Relaxed structures: C2/m CuNbO3(110) on Fm-3m PbSe(110)

2 cells of CuNbO3(110) on 3 of PbSe(110), with [1-10] along [001]; the film is strained by −1.4% and −4.1% in the plane and +3.5% along its normal. The learned potential PET-MAD placed the film on the substrate, for up to three pairs of terminations. DFT then relaxed up to 6 Å on each side of the interface, with the rest of the substrate held and the rest of the film rigid, and the same atoms of each slab alone.

The interface (32 Cu, 32 Nb, 96 O, 33 Pb and 33 Se atoms), relaxed in r2SCAN+rVV10:
226
Lattice="0 6.145 0 -13.0356 0 0 0 0 64" pbc="T T F"
Pb -13.034 0.197 7.733
Pb -8.689 0.197 7.733
Pb -4.343 0.197 7.733
Se -8.694 2.986 7.696
Se -4.348 2.986 7.696
Se -0.003 2.986 7.696
Pb -10.866 3.083 9.639
Pb -6.52 3.083 9.639
Pb -2.175 3.083 9.639
Se -10.861 6.138 9.663
Se -6.516 6.138 9.663
Se -2.171 6.138 9.663
Pb -13.034 0.026 12.047
Pb -8.689 0.026 12.047
Pb -4.344 0.026 12.047
Se -13.034 3.039 12.048
Se -8.688 3.039 12.048
Se -4.343 3.039 12.048
Se -10.863 0 14.129
Se -6.518 0 14.129
Se -2.173 0 14.129
Pb -10.863 3.072 14.129
Pb -6.518 3.072 14.129
Pb -2.173 3.072 14.129
Pb -8.69 0 16.302
Pb -4.345 0 16.302
Pb 0 0 16.302
Se -8.69 3.072 16.302
Se -4.345 3.072 16.302
Se 0 3.072 16.302
Se -10.863 0 18.474
Se -6.518 0 18.474
Se -2.173 0 18.474
Pb -10.863 3.072 18.474
Pb -6.518 3.072 18.474
Pb -2.173 3.072 18.474
Pb -8.69 0 20.647
Pb -4.345 0 20.647
Pb 0 0 20.647
Se -8.69 3.072 20.647
Se -4.345 3.072 20.647
Se 0 3.072 20.647
Se -10.863 0 22.819
Se -6.518 0 22.819
Se -2.173 0 22.819
Pb -10.863 3.072 22.819
Pb -6.518 3.072 22.819
Pb -2.173 3.072 22.819
Se -0.011 3.074 24.904
Pb -4.338 6.134 24.934
Pb -8.697 0.016 24.952
Se -8.592 3.082 25.024
Se -4.455 3.076 25.049
Pb 0.001 6.143 24.951
Se -10.924 0.023 26.948
Pb -6.469 3.097 27.204
Se -6.412 0.022 27.311
Pb -2.057 3.048 27.272
Pb -10.944 3.093 27.311
Se -2.124 6.11 27.294
Pb -8.731 6.143 29.038
Pb -12.932 0.037 29.249
Se -0.033 3.005 29.213
Pb -4.139 0.143 29.43
Se -4.122 3.05 29.447
Se -9.051 3.199 29.625
O -1.719 0.497 30.656
O -7.548 0.459 31.005
O -10.373 1.188 31.94
O -11.866 3.946 31.871
O -3.991 1.19 32.06
Nb -10.246 3.203 32.105
Nb -3.923 3.235 32.148
O -5.436 4.235 32.089
O -2.814 4.746 32.231
O -9.294 4.819 32.345
Nb -2.106 0.416 32.406
Cu -0.354 3.094 32.37
Nb -8.519 0.413 32.508
Cu -6.861 3.258 32.57
Cu -11.934 0.544 32.74
Cu -5.443 0.451 32.886
O -1.929 2.356 32.949
O -8.371 2.365 33.061
O -0.502 6.013 33.403
O -7.002 5.922 33.596
O -10.593 3.019 34.132
O -4.121 3.026 34.176
O -9.234 0.519 34.634
O -2.747 0.514 34.59
Cu -12.187 2.33 34.758
Cu -5.672 2.306 34.85
O -1.747 4.16 35.124
Nb -2.534 2.45 35.173
Nb -9.021 2.455 35.196
O -8.212 4.142 35.23
Cu -10.792 5.936 35.176
Cu -4.277 5.951 35.261
O -0.691 1.68 35.539
Nb -0.838 5.809 35.477
O -7.195 1.661 35.643
Nb -7.26 5.792 35.569
O -12.246 5.167 35.875
O -5.657 5.151 36.086
O -9.814 2.389 36.868
O -3.296 2.389 36.868
O -8.216 5.893 37.274
O -1.698 5.893 37.274
O -12.255 3.182 38.198
O -5.738 3.182 38.198
O -10.756 0.489 38.569
O -4.238 0.489 38.569
Nb -10.657 2.489 38.65
Nb -4.139 2.489 38.65
Cu -7.148 2.361 38.935
Cu -0.631 2.361 38.935
O -9.729 4.139 38.98
O -3.211 4.139 38.98
Nb -8.928 5.826 38.982
Nb -2.41 5.826 38.982
Cu -12.286 5.97 39.329
Cu -5.769 5.97 39.329
O -8.691 1.624 39.528
O -2.174 1.624 39.528
O -7.324 5.24 39.961
O -0.806 5.24 39.961
O -10.861 2.362 40.698
O -4.343 2.362 40.698
O -9.492 5.977 41.131
O -2.974 5.977 41.131
Cu -12.42 1.637 41.329
Cu -5.902 1.637 41.329
Nb -9.257 1.776 41.676
Nb -2.74 1.776 41.676
O -8.462 3.465 41.675
O -1.944 3.465 41.675
Cu -11.038 5.241 41.715
Cu -4.521 5.241 41.715
Nb -7.528 5.114 42.01
Nb -1.01 5.114 42.01
O -7.426 0.965 42.092
O -0.908 0.965 42.092
O -12.445 4.415 42.448
O -5.927 4.415 42.448
O -9.96 1.7 43.386
O -3.442 1.7 43.386
O -8.362 5.203 43.793
O -1.844 5.203 43.793
O -12.402 2.493 44.717
O -5.884 2.493 44.717
O -10.902 5.945 45.087
O -4.385 5.945 45.087
Nb -10.803 1.799 45.168
Nb -4.285 1.799 45.168
Cu -7.295 1.672 45.454
Cu -0.777 1.672 45.454
O -9.875 3.449 45.499
O -3.357 3.449 45.499
Nb -9.074 5.137 45.501
Nb -2.556 5.137 45.501
Cu -12.433 5.281 45.848
Cu -5.915 5.281 45.848
O -8.838 0.934 46.047
O -2.32 0.934 46.047
O -7.47 4.551 46.479
O -0.952 4.551 46.479
O -11.007 1.673 47.217
O -4.489 1.673 47.217
O -9.638 5.287 47.649
O -3.12 5.287 47.649
Cu -12.567 0.947 47.847
Cu -6.049 0.947 47.847
Nb -9.404 1.087 48.195
Nb -2.886 1.087 48.195
O -8.608 2.775 48.194
O -2.09 2.775 48.194
Cu -11.185 4.552 48.234
Cu -4.667 4.552 48.234
Nb -7.674 4.424 48.528
Nb -1.157 4.424 48.528
O -7.572 0.276 48.61
O -1.054 0.276 48.61
O -12.591 3.725 48.967
O -6.073 3.725 48.967
O -10.107 1.011 49.905
O -3.589 1.011 49.905
O -8.508 4.514 50.311
O -1.991 4.514 50.311
O -12.61 1.734 51.197
O -6.093 1.734 51.197
O -11.139 5.206 51.47
O -4.621 5.206 51.47
Nb -11.006 1.096 51.694
Nb -4.489 1.096 51.694
Nb -9.38 4.478 51.942
Nb -2.862 4.478 51.942
Cu -7.508 0.925 51.951
Cu -0.99 0.925 51.951
O -10.101 2.733 51.994
O -3.584 2.733 51.994
Cu -12.641 4.465 52.242
Cu -6.123 4.465 52.242
O -9.053 0.198 52.54
O -2.535 0.198 52.54
O -7.666 3.642 52.829
O -1.148 3.642 52.829
O -11.288 0.829 53.694
O -4.77 0.829 53.694
O -9.871 4.479 54.05
O -3.353 4.479 54.05
Cu -12.854 0.093 54.406
Cu -6.336 0.093 54.406
Nb -7.88 3.578 54.72
Nb -1.362 3.578 54.72
Cu -11.405 3.681 54.661
Cu -4.887 3.681 54.661
Nb -9.716 0.266 54.847
Nb -3.198 0.266 54.847
O -8.982 2.085 55.104
O -2.464 2.085 55.104
O -7.861 5.483 55.221
O -1.343 5.483 55.221
O -12.859 2.922 55.409
O -6.341 2.922 55.409
O -10.553 6.093 56.305
O -4.035 6.093 56.305

The strained slab of C2/m CuNbO3(110) alone (32 Cu, 32 Nb and 96 O atoms), relaxed in r2SCAN+rVV10:
160
Lattice="0 6.145 0 -13.0356 0 0 0 0 40.32" pbc="T T F"
O -7.801 0.801 7.442
O -1.283 0.801 7.442
O -11.973 3.988 8.402
O -5.455 3.988 8.401
O -10.478 1.384 8.556
O -3.96 1.384 8.556
O -9.328 4.786 8.664
O -2.81 4.786 8.664
Nb -8.625 0.458 8.899
Nb -2.107 0.458 8.899
Nb -10.435 3.295 9.04
Nb -3.917 3.295 9.04
Cu -6.881 3.158 9.121
Cu -0.363 3.158 9.121
Cu -12.005 0.694 9.381
Cu -5.487 0.694 9.381
O -8.45 2.406 9.694
O -1.933 2.406 9.694
O -7.043 6.068 10.053
O -0.525 6.068 10.053
O -10.644 3.24 10.933
O -4.126 3.24 10.933
O -9.279 0.545 11.216
O -2.761 0.545 11.216
Cu -12.178 2.389 11.506
Cu -5.66 2.389 11.506
O -8.206 4.159 11.737
O -1.688 4.159 11.737
Nb -8.931 2.413 11.809
Nb -2.413 2.413 11.809
Cu -10.822 5.992 11.829
Cu -4.304 5.992 11.829
Nb -7.313 5.793 12.052
Nb -0.795 5.793 12.052
O -7.174 1.686 12.277
O -0.656 1.686 12.277
O -12.229 5.156 12.556
O -5.711 5.156 12.556
O -9.807 2.383 13.438
O -3.289 2.383 13.438
O -8.209 5.886 13.844
O -1.691 5.886 13.844
O -12.249 3.176 14.768
O -5.731 3.176 14.768
O -10.749 0.482 15.139
O -4.231 0.482 15.139
Nb -10.65 2.482 15.22
Nb -4.133 2.482 15.22
Cu -7.142 2.354 15.505
Cu -0.624 2.354 15.505
O -9.722 4.132 15.55
O -3.204 4.132 15.55
Nb -8.921 5.82 15.552
Nb -2.404 5.82 15.552
Cu -12.28 5.963 15.899
Cu -5.762 5.963 15.899
O -8.685 1.617 16.099
O -2.167 1.617 16.099
O -7.317 5.234 16.531
O -0.799 5.234 16.531
O -10.854 2.355 17.268
O -4.336 2.355 17.268
O -9.485 5.97 17.701
O -2.967 5.97 17.701
Cu -12.414 1.63 17.899
Cu -5.896 1.63 17.899
Nb -9.251 1.769 18.247
Nb -2.733 1.769 18.247
O -8.455 3.458 18.246
O -1.937 3.458 18.246
Cu -11.032 5.234 18.286
Cu -4.514 5.234 18.286
Nb -7.521 5.107 18.58
Nb -1.004 5.107 18.58
O -7.419 0.958 18.662
O -0.901 0.958 18.662
O -12.438 4.408 19.018
O -5.92 4.408 19.018
O -9.954 1.693 19.956
O -3.436 1.693 19.956
O -8.355 5.196 20.363
O -1.838 5.196 20.363
O -12.395 2.486 21.287
O -5.877 2.486 21.287
Nb -10.797 1.792 21.739
Nb -4.279 1.792 21.739
O -10.896 5.938 21.658
O -4.378 5.938 21.658
Cu -7.288 1.665 22.024
Cu -0.77 1.665 22.024
O -9.868 3.442 22.069
O -3.351 3.442 22.069
Nb -9.068 5.13 22.071
Nb -2.55 5.13 22.071
Cu -12.426 5.274 22.418
Cu -5.908 5.274 22.418
O -8.831 0.928 22.617
O -2.313 0.928 22.617
O -7.463 4.544 23.049
O -0.945 4.544 23.049
O -11 1.666 23.787
O -4.483 1.666 23.787
O -9.631 5.28 24.22
O -3.114 5.28 24.22
Cu -12.56 0.941 24.418
Cu -6.042 0.941 24.418
Nb -9.397 1.08 24.765
Nb -2.879 1.08 24.765
O -8.601 2.769 24.764
O -2.083 2.769 24.764
Cu -11.178 4.545 24.804
Cu -4.66 4.545 24.804
Nb -7.668 4.417 25.098
Nb -1.15 4.417 25.098
O -7.565 0.269 25.18
O -1.047 0.269 25.18
O -12.584 3.719 25.537
O -6.066 3.719 25.537
O -10.1 1.004 26.475
O -3.582 1.004 26.475
O -8.502 4.507 26.882
O -1.984 4.507 26.882
O -12.604 1.728 27.768
O -6.086 1.728 27.768
O -11.132 5.199 28.04
O -4.614 5.199 28.04
Nb -11 1.089 28.264
Nb -4.482 1.089 28.264
Cu -7.501 0.918 28.521
Cu -0.983 0.918 28.521
Nb -9.373 4.471 28.512
Nb -2.856 4.471 28.512
O -10.095 2.727 28.565
O -3.577 2.727 28.565
Cu -12.634 4.459 28.812
Cu -6.116 4.459 28.812
O -9.046 0.191 29.11
O -2.528 0.191 29.11
O -7.659 3.636 29.399
O -1.141 3.636 29.399
O -11.281 0.822 30.264
O -4.763 0.822 30.264
O -9.864 4.472 30.62
O -3.347 4.472 30.62
Cu -12.847 0.086 30.976
Cu -6.329 0.086 30.976
Cu -11.398 3.674 31.232
Cu -4.88 3.674 31.232
Nb -7.873 3.571 31.291
Nb -1.355 3.571 31.291
Nb -9.709 0.259 31.417
Nb -3.191 0.259 31.417
O -8.976 2.078 31.674
O -2.458 2.078 31.674
O -7.854 5.476 31.791
O -1.337 5.476 31.791
O -12.852 2.915 31.979
O -6.335 2.915 31.979
O -10.547 6.086 32.875
O -4.029 6.086 32.875

The interface (32 Cu, 32 Nb, 96 O, 33 Pb and 33 Se atoms), relaxed in r2SCAN+rVV10:
226
Lattice="0 6.145 0 -13.0356 0 0 0 0 64" pbc="T T F"
Se -8.694 2.986 7.35
Se -4.348 2.986 7.35
Se -0.003 2.986 7.35
Pb -13.034 0.197 7.388
Pb -8.689 0.197 7.388
Pb -4.343 0.197 7.388
Pb -10.866 3.083 9.293
Pb -6.52 3.083 9.293
Pb -2.175 3.083 9.293
Se -10.861 6.138 9.318
Se -6.516 6.138 9.318
Se -2.171 6.138 9.318
Pb -13.034 0.026 11.701
Pb -8.689 0.026 11.701
Pb -4.344 0.026 11.701
Se -13.034 3.039 11.702
Se -8.688 3.039 11.702
Se -4.343 3.039 11.702
Se -10.863 0 13.783
Se -6.518 0 13.783
Se -2.173 0 13.783
Pb -10.863 3.072 13.783
Pb -6.518 3.072 13.783
Pb -2.173 3.072 13.783
Pb -8.69 0 15.956
Pb -4.345 0 15.956
Pb 0 0 15.956
Se -8.69 3.072 15.956
Se -4.345 3.072 15.956
Se 0 3.072 15.956
Se -10.863 0 18.128
Se -6.518 0 18.128
Se -2.173 0 18.128
Pb -10.863 3.072 18.128
Pb -6.518 3.072 18.128
Pb -2.173 3.072 18.128
Pb -8.69 0 20.301
Pb -4.345 0 20.301
Pb 0 0 20.301
Se -8.69 3.072 20.301
Se -4.345 3.072 20.301
Se 0 3.072 20.301
Se -10.863 0 22.474
Se -6.518 0 22.474
Se -2.173 0 22.474
Pb -10.863 3.072 22.474
Pb -6.518 3.072 22.474
Pb -2.173 3.072 22.474
Pb -4.304 0.045 24.584
Pb -13.029 0.052 24.609
Pb -8.7 0.058 24.552
Se -13.018 3.063 24.644
Se -8.717 3.055 24.561
Se -4.302 3.07 24.629
Se -2.13 0.024 26.759
Pb -2.151 3.119 26.829
Se -6.624 0.035 26.863
Pb -6.593 3.129 26.919
Se -10.816 0.033 26.98
Pb -10.783 3.135 27.03
Pb -4.397 0.14 28.761
Se -4.42 3.06 28.836
Pb -12.982 0.145 28.914
Pb -8.626 0.216 28.96
Se -8.592 3.032 29.045
Se -12.965 3.079 29.012
O -11.357 6.122 30.943
Cu -5.213 2.926 31.018
Cu -11.95 2.98 31.091
O -4.821 6.079 31.228
Cu -6.489 5.463 31.541
O -2.384 1.082 31.731
Cu -12.896 5.457 31.686
O -9.052 1.088 31.807
O -10.272 3.656 31.817
O -3.531 3.704 31.825
O -8.132 4.8 31.964
O -6.665 2.535 32.103
Nb -10.012 5.548 32.111
Nb -3.313 5.567 32.229
Nb -8.424 2.798 32.303
O -1.411 4.746 32.279
Nb -1.774 2.741 32.495
O -0.03 2.376 32.55
O -10.489 5.676 33.903
O -3.791 5.693 34.011
O -8.798 2.858 34.224
O -2.338 2.722 34.314
O -6.41 0.186 35.103
O -12.932 0.244 35.238
O -11.406 3.675 35.593
O -4.916 3.683 35.581
Nb -11.327 5.689 35.66
Nb -4.828 5.678 35.67
Nb -9.57 2.868 35.942
Cu -7.794 5.528 35.915
O -10.381 1.191 36.013
Nb -3.101 2.847 36.026
Cu -1.285 5.524 35.964
O -3.962 1.205 36.103
Cu -6.453 3.035 36.349
Cu -12.948 3.011 36.35
O -9.335 4.802 36.527
O -2.832 4.792 36.548
O -8.004 2.264 36.97
O -1.486 2.264 36.97
O -11.541 5.531 37.707
O -5.024 5.531 37.707
O -10.172 3.001 38.14
O -3.655 3.001 38.14
Cu -6.583 4.806 38.338
Cu -0.065 4.806 38.338
O -9.142 0.489 38.685
O -2.624 0.489 38.685
Cu -11.719 2.265 38.725
Cu -5.201 2.265 38.725
Nb -9.938 4.945 38.686
Nb -3.42 4.945 38.686
Nb -8.209 2.137 39.019
Nb -1.691 2.137 39.019
O -8.106 4.134 39.101
O -1.589 4.134 39.101
O -6.607 1.439 39.458
O -0.09 1.439 39.458
O -10.641 4.869 40.396
O -4.123 4.869 40.396
O -9.043 2.227 40.802
O -2.525 2.227 40.802
O -6.565 5.662 41.726
O -0.047 5.662 41.726
O -11.583 2.969 42.097
O -5.065 2.969 42.097
Nb -11.484 4.968 42.178
Nb -4.966 4.968 42.178
O -10.556 0.473 42.508
O -4.038 0.473 42.508
Nb -9.755 2.161 42.51
Nb -3.237 2.161 42.51
Cu -7.975 4.841 42.463
Cu -1.458 4.841 42.463
Cu -6.596 2.305 42.857
Cu -0.078 2.305 42.857
O -9.518 4.103 43.056
O -3.001 4.103 43.056
O -8.15 1.575 43.489
O -1.633 1.575 43.489
O -11.688 4.842 44.226
O -5.17 4.842 44.226
O -10.319 2.311 44.659
O -3.801 2.311 44.659
Cu -6.729 4.116 44.857
Cu -0.212 4.116 44.857
Cu -11.865 1.576 45.244
Cu -5.348 1.576 45.244
Nb -10.084 4.256 45.205
Nb -3.566 4.256 45.205
O -9.289 5.944 45.203
O -2.771 5.944 45.203
Nb -8.355 1.448 45.538
Nb -1.837 1.448 45.538
O -8.253 3.445 45.62
O -1.735 3.445 45.62
O -6.754 0.749 45.976
O -0.236 0.749 45.976
O -10.787 4.18 46.914
O -4.269 4.18 46.914
O -9.189 1.538 47.321
O -2.671 1.538 47.321
O -6.711 4.973 48.245
O -0.193 4.973 48.245
O -11.729 2.279 48.615
O -5.211 2.279 48.615
Nb -11.63 4.279 48.697
Nb -5.112 4.279 48.697
Nb -9.901 1.472 49.029
Nb -3.383 1.472 49.029
Cu -8.122 4.151 48.982
Cu -1.604 4.151 48.982
O -10.702 5.929 49.027
O -4.184 5.929 49.027
Cu -6.742 1.615 49.376
Cu -0.224 1.615 49.376
O -9.664 3.414 49.575
O -3.147 3.414 49.575
O -8.297 0.885 50.007
O -1.779 0.885 50.007
O -11.834 4.152 50.745
O -5.316 4.152 50.745
O -10.476 1.606 51.185
O -3.958 1.606 51.185
Cu -6.89 3.423 51.373
Cu -0.372 3.423 51.373
Nb -10.242 3.557 51.7
Nb -3.724 3.557 51.7
O -9.449 5.234 51.728
O -2.931 5.234 51.728
Cu -12.03 0.858 51.752
Cu -5.512 0.858 51.752
Nb -8.499 0.747 52.06
Nb -1.981 0.747 52.06
O -8.419 2.747 52.151
O -1.901 2.747 52.151
O -6.908 0.018 52.501
O -0.39 0.018 52.501
O -11.068 3.532 53.401
O -4.55 3.532 53.401
O -9.326 0.768 53.839
O -2.809 0.768 53.839
O -11.837 1.458 55.304
O -5.319 1.458 55.304
Nb -11.484 3.417 55.254
Nb -4.966 3.417 55.254
Nb -9.882 0.648 55.604
Nb -3.364 0.648 55.604
O -6.656 3.911 55.629
O -0.138 3.911 55.629
O -10.742 5.117 55.82
O -4.224 5.117 55.82
Cu -6.892 0.798 55.943
Cu -0.374 0.798 55.943
Cu -8.28 3.282 56.053
Cu -1.762 3.282 56.053
O -9.937 2.567 56.272
O -3.419 2.567 56.272
O -8.448 0.216 56.637
O -1.93 0.216 56.637

The strained slab of C2/m CuNbO3(110) alone (32 Cu, 32 Nb and 96 O atoms), relaxed in r2SCAN+rVV10:
160
Lattice="0 6.145 0 -13.0356 0 0 0 0 40.32" pbc="T T F"
O -11.364 0.025 7.337
O -4.846 0.025 7.362
O -9.963 3.786 7.777
O -3.448 3.783 7.794
Cu -12.916 5.554 8.009
Cu -6.404 5.564 8.027
Cu -11.588 3.089 8.105
Cu -5.077 3.088 8.096
O -9.095 1.249 8.225
O -2.55 1.238 8.199
Nb -9.97 5.708 8.399
Nb -3.438 5.706 8.405
O -6.674 2.466 8.538
O -8.016 4.904 8.54
O -1.487 4.889 8.53
O -0.14 2.469 8.581
Nb -8.386 2.94 8.771
Nb -1.862 2.928 8.774
O -10.501 5.609 10.202
O -3.956 5.622 10.211
O -8.796 2.929 10.638
O -2.291 2.915 10.635
O -12.899 0.26 11.585
O -6.38 0.25 11.569
O -11.401 3.659 11.94
O -4.885 3.662 11.936
Nb -11.297 5.673 11.966
Nb -4.778 5.673 11.966
O -10.35 1.168 12.329
O -3.842 1.171 12.342
Nb -9.581 2.862 12.348
Cu -7.778 5.553 12.308
Cu -1.259 5.553 12.314
Nb -3.065 2.861 12.351
Cu -12.938 3.014 12.702
Cu -6.421 3.018 12.703
O -9.329 4.81 12.875
O -2.811 4.808 12.876
O -7.984 2.262 13.308
O -1.466 2.262 13.308
O -11.521 5.528 14.045
O -5.004 5.528 14.045
O -10.152 2.998 14.478
O -3.635 2.998 14.478
Cu -6.563 4.803 14.676
Cu -0.045 4.803 14.676
O -9.122 0.486 15.023
O -2.604 0.486 15.023
Nb -9.918 4.942 15.024
Nb -3.4 4.942 15.024
Cu -11.699 2.263 15.063
Cu -5.181 2.263 15.063
Nb -8.189 2.135 15.357
Nb -1.671 2.135 15.357
O -8.086 4.131 15.439
O -1.569 4.131 15.439
O -6.587 1.436 15.796
O -0.07 1.436 15.796
O -10.621 4.866 16.734
O -4.103 4.866 16.734
O -9.023 2.224 17.14
O -2.505 2.224 17.14
O -6.545 5.659 18.064
O -0.027 5.659 18.064
O -11.563 2.966 18.435
O -5.045 2.966 18.435
Nb -11.464 4.966 18.516
Nb -4.946 4.966 18.516
O -10.536 0.471 18.846
O -4.018 0.471 18.846
Nb -9.735 2.158 18.848
Nb -3.217 2.158 18.848
Cu -7.955 4.838 18.801
Cu -1.438 4.838 18.801
Cu -6.575 2.302 19.195
Cu -0.058 2.302 19.195
O -9.498 4.101 19.394
O -2.981 4.101 19.394
O -8.13 1.572 19.826
O -1.613 1.572 19.826
O -11.668 4.839 20.564
O -5.15 4.839 20.564
O -10.299 2.308 20.997
O -3.781 2.308 20.997
Cu -6.709 4.114 21.195
Cu -0.192 4.114 21.195
Nb -10.064 4.253 21.542
Nb -3.546 4.253 21.542
O -9.269 5.942 21.541
O -2.751 5.942 21.541
Cu -11.845 1.573 21.581
Cu -5.327 1.573 21.581
Nb -8.335 1.445 21.876
Nb -1.817 1.445 21.876
O -8.233 3.442 21.958
O -1.715 3.442 21.958
O -6.734 0.747 22.314
O -0.216 0.747 22.314
O -10.767 4.177 23.252
O -4.249 4.177 23.252
O -9.169 1.535 23.659
O -2.651 1.535 23.659
O -6.691 4.97 24.582
O -0.173 4.97 24.582
O -11.709 2.277 24.953
O -5.191 2.277 24.953
Nb -11.61 4.276 25.034
Nb -5.092 4.276 25.034
Cu -8.102 4.149 25.32
Cu -1.584 4.149 25.32
Nb -9.881 1.469 25.366
Nb -3.363 1.469 25.366
O -10.682 5.926 25.365
O -4.164 5.926 25.365
Cu -6.722 1.613 25.713
Cu -0.204 1.613 25.713
O -9.645 3.411 25.913
O -3.127 3.411 25.913
O -8.277 0.883 26.345
O -1.759 0.883 26.345
O -11.814 4.149 27.082
O -5.296 4.149 27.082
O -10.456 1.604 27.523
O -3.938 1.604 27.523
Cu -6.87 3.42 27.711
Cu -0.352 3.42 27.711
Nb -10.222 3.554 28.038
Nb -3.704 3.554 28.038
Cu -12.01 0.855 28.09
Cu -5.492 0.855 28.09
O -9.429 5.232 28.066
O -2.911 5.232 28.066
Nb -8.479 0.744 28.398
Nb -1.961 0.744 28.398
O -8.399 2.745 28.489
O -1.881 2.745 28.489
O -6.888 0.015 28.838
O -0.37 0.015 28.838
O -11.048 3.53 29.739
O -4.53 3.53 29.739
O -9.306 0.765 30.177
O -2.789 0.765 30.177
O -11.817 1.456 31.642
O -5.299 1.456 31.642
Nb -11.464 3.414 31.592
Nb -4.946 3.414 31.592
Nb -9.862 0.645 31.942
Nb -3.344 0.645 31.942
O -6.636 3.908 31.967
O -0.118 3.908 31.967
O -10.722 5.115 32.158
O -4.204 5.115 32.158
Cu -6.872 0.795 32.281
Cu -0.354 0.795 32.281
Cu -8.26 3.28 32.391
Cu -1.742 3.28 32.391
O -9.917 2.565 32.61
O -3.399 2.565 32.61
O -8.428 0.213 32.975
O -1.91 0.213 32.975
